Relaxed structures: Im-3m Na(110) on I-42d CuInTe2(110)

4 cells of Na(110) on 1 of CuInTe2(110), with [1-11] along [1-11]; the film is strained by +5.0% and +4.9% in the plane and −4.1% along its normal. The learned potential PET-MAD placed the film on the substrate, for up to three pairs of terminations. DFT then relaxed up to 6 Å on each side of the interface, with the rest of the substrate held and the rest of the film rigid, and the same atoms of each slab alone.

The interface (Cu11In11Na16Te22), relaxed in r2SCAN+rVV10:
60
Lattice="7.5997 0 0 -2.5272 7.1672 0 0 0 46.08" pbc="T T F"
Te 2.294 6.181 6.722
Te -0.016 2.795 6.833
Cu 2.158 3.858 7.642
In 7.072 0.182 7.656
Cu 1.48 7.069 8.986
Te 3.759 2.514 9.05
In -1.269 3.646 9.181
Te -1.065 6.421 9.351
Te 2.629 6.36 11.202
Cu -2.525 7.165 11.338
In 2.54 3.551 11.356
Te -0.084 2.565 11.505
Te -1.348 6.149 13.4
In 3.8 0 13.55
Cu -1.264 3.584 13.55
Te 3.889 2.81 13.7
Te 0.089 2.81 15.595
In 0 0 15.745
Cu 2.536 3.584 15.745
Te 2.452 6.149 15.895
Te 3.715 2.565 17.79
Cu 3.8 0 17.94
In -1.264 3.584 17.94
Te -1.174 6.394 18.09
Te 2.625 6.394 19.985
Cu 0 0 20.135
In 2.536 3.584 20.135
Te -0.084 2.565 20.286
Te -1.348 6.149 22.18
In 3.8 0 22.331
Cu -1.264 3.584 22.331
Te 3.889 2.81 22.481
Te 0.109 2.817 24.332
In 7.574 0.02 24.496
Cu 2.533 3.622 24.481
Te 2.434 6.168 24.69
Te 3.677 2.591 26.514
Cu 3.805 0.038 26.739
In 6.312 3.506 26.666
Te -1.196 6.361 26.845
Cu 7.191 0.275 28.367
Te 2.458 6.359 28.915
Te 0.066 2.703 29.027
In 3.111 3.449 29.23
Na 2.254 0.476 29.716
Na 5.503 1.609 30.908
Na 4.763 5.424 31.053
Na 0.89 4.815 31.282
Na 3.254 3.165 33.621
Na -1.437 7.082 33.668
Na -0.639 3.373 33.937
Na 2.343 6.794 33.923
Na 2.154 1.509 36.637
Na 5.954 1.509 36.637
Na 0.891 5.093 36.637
Na 4.691 5.093 36.637
Na -0.377 3.305 39.472
Na 3.423 3.305 39.472
Na -1.641 6.888 39.472
Na 2.159 6.888 39.472

The strained slab of Im-3m Na(110) alone (Na16), relaxed in r2SCAN+rVV10:
16
Lattice="7.5997 0 0 -2.5272 7.1672 0 0 0 21.6" pbc="T T F"
Na 2.174 1.516 6.73
Na 5.973 1.521 6.731
Na 0.909 5.097 6.731
Na 4.709 5.101 6.737
Na -0.367 3.316 9.347
Na 3.434 3.31 9.348
Na -1.623 6.901 9.348
Na 2.178 6.894 9.344
Na 2.173 1.522 12.21
Na 5.972 1.522 12.21
Na 0.909 5.106 12.21
Na 4.709 5.106 12.21
Na -0.359 3.318 15.045
Na 3.441 3.318 15.045
Na -1.622 6.902 15.045
Na 2.177 6.902 15.045
